Relaxed surfaces of CsPd2Te3 (R-3m)

Miller indices refer to the conventional cell with roughly a = 8.0 Å, c = 21.2 Å. A slab's termination, or an adsorbate's site, needn't be the most stable one. Unless it was free, the lattice is the bulk crystal's, which may come from another functional.

A (0001) slab (4 Cs, 8 Pd and 12 Te atoms), relaxed in r2SCAN+rVV10:
24
Lattice="7.9316 0 0 -3.9658 6.869 0 0 0 28.8567" pbc="T T F"
Cs 0 0 8.234
Te 3.966 0.052 9.514
Te 2.028 3.409 9.514
Te 5.904 3.409 9.514
Pd 1.994 1.151 10.855
Pd 5.937 1.151 10.855
Pd 0 4.579 10.857
Pd 3.966 4.566 10.855
Te 0 2.223 12.185
Te -2.04 5.757 12.185
Te 2.04 5.757 12.185
Cs 3.966 2.29 13.582
Cs 0 4.579 15.275
Te 1.926 1.112 16.672
Te 6.006 1.112 16.672
Te 3.966 4.646 16.672
Pd 0 2.303 18.002
Pd 3.966 2.29 17.999
Pd -1.971 5.718 18.002
Pd 1.971 5.718 18.002
Te -1.938 3.46 19.343
Te 1.938 3.46 19.343
Te 0 6.817 19.343
Cs 0 0 20.623
